Relaxed crystal structures

Al2Sn(BO3)2F2 (I41/amd), relaxed in HSE06:
{"group": "I4_1/amd", "origin": 2, "cell": {"a": 11.863, "c": 10.302}, "sites": [["Al", "16f", 0.123, 0, 0], ["Sn", "8e", 0, 0.25, 0.1563], ["B", "16h", 0, 0.085, 0.7759], ["O", "16h", 0, 0.0141, 0.8802], ["O", "32i", 0.0955, 0.1274, 0.7198], ["F", "16g", 0.2294, 0.4794, 0.875]]}

Sn2OF5 (C2/m), relaxed in HSE06:
{"group": "C2/m", "cell": {"a": 9.256, "b": 6.697, "c": 8.454, "beta": 116.63}, "sites": [["Sn", "2a", 0, 0, 0], ["Sn", "2c", 0, 0, 0.5], ["Sn", "4i", 0.4737, 0, 0.174], ["O", "4g", 0, 0.3057, 0], ["F", "4i", 0.1011, 0, 0.2561], ["F", "4i", 0.2238, 0, 0.0051], ["F", "4i", 0.298, 0, 0.6547], ["F", "8j", 0.0796, 0.2923, 0.6998]]}

Sn4OF6 (P212121), relaxed in HSE06:
{"group": "P2_12_12_1", "cell": {"a": 5.083, "b": 11.089, "c": 16.574}, "sites": [["Sn", "4a", 0.0547, 0.0334, 0.1886], ["Sn", "4a", 0.0182, 0.7055, 0.6848], ["Sn", "4a", 0.017, 0.9043, 0.5181], ["Sn", "4a", 0.1544, 0.2999, 0.5899], ["O", "4a", 0.1557, 0.8645, 0.6333], ["F", "4a", 0.1046, 0.7914, 0.7954], ["F", "4a", 0.1559, 0.2342, 0.964], ["F", "4a", 0.1443, 0.5325, 0.4214], ["F", "4a", 0.1456, 0.7168, 0.2982], ["F", "4a", 0.2019, 0.1191, 0.6176], ["F", "4a", 0.2028, 0.7643, 0.9656]]}

AlOF (Pnma), relaxed in HSE06:
{"group": "Pnma", "cell": {"a": 9.005, "b": 8.551, "c": 4.862}, "sites": [["Al", "4c", 0.0748, 0.25, 0.123], ["Al", "8d", 0.1328, 0.5728, 0.4424], ["O", "4c", 0.2655, 0.25, 0.0417], ["O", "8d", 0.0174, 0.0862, 0.3057], ["F", "4c", 0.4781, 0.25, 0.6962], ["F", "8d", 0.2482, 0.5563, 0.1345]]}
